Relaxed structures: Fm-3m NaCl(100) on P21/c Ba2Bi2O5(100)

6 cells of NaCl(100) on 2 of Ba2Bi2O5(100), with [011] along [010]; the film is strained by +3.1% and −3.9% in the plane and +0.3% along its normal. The learned potential PET-MAD placed the film on the substrate, for up to three pairs of terminations. DFT then relaxed up to 6 Å on each side of the interface, with the rest of the substrate held and the rest of the film rigid, and the same atoms of each slab alone.

The interface (24 Ba, 24 Bi, 42 Cl, 42 Na and 60 O atoms), relaxed in r2SCAN+rVV10:
192
Lattice="0 7.5427 0 -12.1399 0 0 0 0 53.76" pbc="T T F"
O -10.336 7.068 6.758
O -4.266 7.068 6.758
Bi -8.313 6.725 7.162
Bi -2.243 6.725 7.162
Bi -11.16 4.936 7.312
Bi -5.09 4.936 7.312
O -9.311 5.273 8.426
O -3.241 5.273 8.426
O -8.255 0.668 8.58
O -2.185 0.668 8.58
O -11.282 3.203 8.593
O -5.212 3.203 8.593
O -6.393 5.824 8.676
O -0.323 5.824 8.676
Ba -11.044 0.698 8.95
Ba -4.974 0.698 8.95
Ba -7.888 3.17 9.085
Ba -1.819 3.17 9.085
Ba -10.939 4.37 10.936
Ba -4.869 4.37 10.936
Ba -7.891 6.971 10.901
Ba -1.821 6.971 10.901
O -6.407 1.786 11.316
O -0.337 1.786 11.316
O -10.719 6.91 11.306
O -4.649 6.91 11.306
O -9.427 2.034 11.354
O -3.357 2.034 11.354
O -7.741 4.449 11.36
O -1.671 4.449 11.36
Bi -10.626 0.923 12.668
Bi -4.556 0.923 12.668
Bi -7.591 2.849 12.668
Bi -1.521 2.849 12.668
O -8.772 0 13.585
O -2.702 0 13.585
O -11.807 3.771 13.585
O -5.737 3.771 13.585
Bi -9.954 4.694 14.502
Bi -3.883 4.694 14.502
Bi -6.918 6.62 14.502
Bi -0.848 6.62 14.502
O -6.802 0.665 15.824
O -0.732 0.665 15.824
O -9.837 3.107 15.824
O -3.767 3.107 15.824
O -8.121 5.541 15.843
O -2.051 5.541 15.843
O -11.156 5.773 15.843
O -5.086 5.773 15.843
Ba -9.644 0.582 16.229
Ba -3.574 0.582 16.229
Ba -6.609 3.19 16.229
Ba -0.539 3.19 16.229
Ba -9.585 4.353 18.155
Ba -3.514 4.353 18.155
Ba -6.55 6.961 18.155
Ba -0.48 6.961 18.155
O -11.107 1.77 18.541
O -5.037 1.77 18.541
O -8.072 2.001 18.541
O -2.002 2.001 18.541
O -6.356 4.436 18.56
O -0.286 4.436 18.56
O -9.391 6.878 18.56
O -3.321 6.878 18.56
Bi -9.275 0.923 19.882
Bi -3.205 0.923 19.882
Bi -6.24 2.849 19.882
Bi -0.17 2.849 19.882
O -7.421 0 20.799
O -1.351 0 20.799
O -10.456 3.771 20.799
O -4.386 3.771 20.799
Bi -8.602 4.694 21.716
Bi -2.532 4.694 21.716
Bi -11.637 6.62 21.716
Bi -5.567 6.62 21.716
O -11.504 0.673 23.038
O -5.413 0.672 23.008
O -9.812 5.798 23.021
O -3.735 5.808 23.018
O -8.533 3.134 23.059
O -2.426 3.153 23.092
O -6.759 5.562 23.062
O -0.685 5.553 23.06
Ba -8.299 0.599 23.414
Ba -2.24 0.588 23.428
Ba -5.251 3.19 23.437
Ba -11.357 3.213 23.485
Ba -11.333 6.945 25.322
Ba -5.291 6.975 25.296
Ba -8.149 4.457 25.367
Ba -2.169 4.456 25.492
O -6.803 1.966 25.591
O -4.939 4.478 25.711
O -8.014 6.942 25.726
O -3.85 1.6 25.827
O -10.879 4.45 25.789
O -1.865 6.981 25.75
O -0.688 2.122 25.872
O -9.939 1.514 26.023
Bi -8.062 1.104 27.022
Bi -2.1 1.153 27.056
Bi -4.983 2.976 27.119
Bi -10.821 3.027 27.264
O -8.722 3.289 27.62
O -2.995 3.298 27.743
Na -7.821 3.537 29.763
Cl -5.609 5.394 29.802
Na -3.374 3.542 30.017
Cl -5.601 1.573 30.176
Cl -9.746 5.429 30.201
Cl -1.482 5.47 30.21
Cl -9.728 1.56 30.307
Na -7.635 7.233 30.343
Cl -1.47 1.6 30.405
Na -3.575 7.253 30.35
Na -11.708 3.531 30.503
Na -11.676 7.275 30.473
Na -5.617 1.654 32.993
Cl -7.635 3.51 32.96
Cl -3.585 3.518 32.969
Na -5.62 5.343 32.972
Na -9.634 5.379 33.042
Na -1.575 5.395 33.047
Cl -7.605 7.257 33.048
Na -9.629 1.623 33.072
Na -1.582 1.617 33.114
Cl -11.676 3.512 33.141
Cl -11.669 7.267 33.142
Cl -3.623 7.258 33.056
Cl -9.656 1.616 35.846
Cl -5.609 1.616 35.846
Cl -1.562 1.616 35.846
Na -11.679 3.502 35.846
Na -7.632 3.502 35.846
Na -3.586 3.502 35.846
Cl -9.656 5.387 35.846
Cl -5.609 5.387 35.846
Cl -1.562 5.387 35.846
Na -11.679 7.273 35.846
Na -7.632 7.273 35.846
Na -3.586 7.273 35.846
Na -9.656 1.616 38.63
Na -5.609 1.616 38.63
Na -1.562 1.616 38.63
Cl -11.679 3.502 38.63
Cl -7.632 3.502 38.63
Cl -3.586 3.502 38.63
Na -9.656 5.387 38.63
Na -5.609 5.387 38.63
Na -1.562 5.387 38.63
Cl -11.679 7.273 38.63
Cl -7.632 7.273 38.63
Cl -3.586 7.273 38.63
Cl -9.656 1.616 41.414
Cl -5.609 1.616 41.414
Cl -1.562 1.616 41.414
Na -11.679 3.502 41.414
Na -7.632 3.502 41.414
Na -3.586 3.502 41.414
Cl -9.656 5.387 41.414
Cl -5.609 5.387 41.414
Cl -1.562 5.387 41.414
Na -11.679 7.273 41.414
Na -7.632 7.273 41.414
Na -3.586 7.273 41.414
Na -9.646 1.622 44.215
Na -5.599 1.622 44.215
Na -1.553 1.622 44.215
Cl -11.677 3.502 44.185
Cl -7.63 3.502 44.185
Cl -3.584 3.502 44.185
Na -9.646 5.393 44.215
Na -5.599 5.393 44.215
Na -1.553 5.393 44.215
Cl -11.677 7.274 44.185
Cl -7.63 7.274 44.185
Cl -3.584 7.274 44.185
Na -11.677 3.502 46.925
Na -7.63 3.502 46.925
Na -3.584 3.502 46.925
Na -11.677 7.273 46.925
Na -7.63 7.273 46.925
Na -3.584 7.273 46.925
Cl -9.654 1.614 47.033
Cl -5.607 1.614 47.033
Cl -1.561 1.614 47.033
Cl -9.654 5.386 47.033
Cl -5.607 5.386 47.033
Cl -1.561 5.386 47.033

The strained slab of Fm-3m NaCl(100) alone (42 Cl and 42 Na atoms), relaxed in r2SCAN+rVV10:
84
Lattice="0 7.5427 0 -12.1399 0 0 0 0 30.24" pbc="T T F"
Cl -9.663 1.615 6.719
Cl -5.616 1.613 6.721
Cl -1.571 1.615 6.728
Cl -9.664 5.386 6.723
Cl -5.614 5.385 6.72
Cl -1.567 5.388 6.721
Na -11.687 3.504 6.834
Na -7.642 3.499 6.831
Na -3.589 3.499 6.827
Na -11.685 7.275 6.828
Na -7.641 7.269 6.829
Na -3.592 7.271 6.833
Na -9.662 1.614 9.525
Na -5.615 1.616 9.524
Na -1.567 1.616 9.539
Na -9.661 5.389 9.528
Na -5.618 5.386 9.525
Na -1.57 5.389 9.522
Cl -11.684 3.503 9.566
Cl -7.64 3.498 9.563
Cl -3.593 3.499 9.562
Cl -11.685 7.274 9.564
Cl -7.64 7.272 9.562
Cl -3.594 7.268 9.566
Cl -9.663 1.622 12.333
Cl -5.616 1.622 12.333
Cl -1.569 1.622 12.333
Na -11.686 3.508 12.333
Na -7.639 3.508 12.333
Na -3.593 3.508 12.333
Cl -9.663 5.394 12.333
Cl -5.616 5.394 12.333
Cl -1.569 5.394 12.333
Na -11.686 7.28 12.333
Na -7.639 7.28 12.333
Na -3.593 7.28 12.333
Na -9.663 1.622 15.118
Na -5.616 1.622 15.118
Na -1.569 1.622 15.118
Cl -11.686 3.508 15.118
Cl -7.639 3.508 15.118
Cl -3.593 3.508 15.118
Na -9.663 5.394 15.118
Na -5.616 5.394 15.118
Na -1.569 5.394 15.118
Cl -11.686 7.28 15.118
Cl -7.639 7.28 15.118
Cl -3.593 7.28 15.118
Cl -9.663 1.622 17.902
Cl -5.616 1.622 17.902
Cl -1.569 1.622 17.902
Na -11.686 3.508 17.902
Na -7.639 3.508 17.902
Na -3.593 3.508 17.902
Cl -9.663 5.394 17.902
Cl -5.616 5.394 17.902
Cl -1.569 5.394 17.902
Na -11.686 7.28 17.902
Na -7.639 7.28 17.902
Na -3.593 7.28 17.902
Na -9.653 1.629 20.703
Na -5.607 1.629 20.703
Na -1.56 1.629 20.703
Cl -11.684 3.509 20.672
Cl -7.638 3.509 20.672
Cl -3.591 3.509 20.672
Na -9.653 5.4 20.703
Na -5.607 5.4 20.703
Na -1.56 5.4 20.703
Cl -11.684 7.28 20.672
Cl -7.638 7.28 20.672
Cl -3.591 7.28 20.672
Na -11.684 3.508 23.413
Na -7.638 3.508 23.413
Na -3.591 3.508 23.413
Na -11.684 7.28 23.413
Na -7.638 7.28 23.413
Na -3.591 7.28 23.413
Cl -9.661 1.621 23.521
Cl -5.615 1.621 23.521
Cl -1.568 1.621 23.521
Cl -9.661 5.392 23.521
Cl -5.615 5.392 23.521
Cl -1.568 5.392 23.521
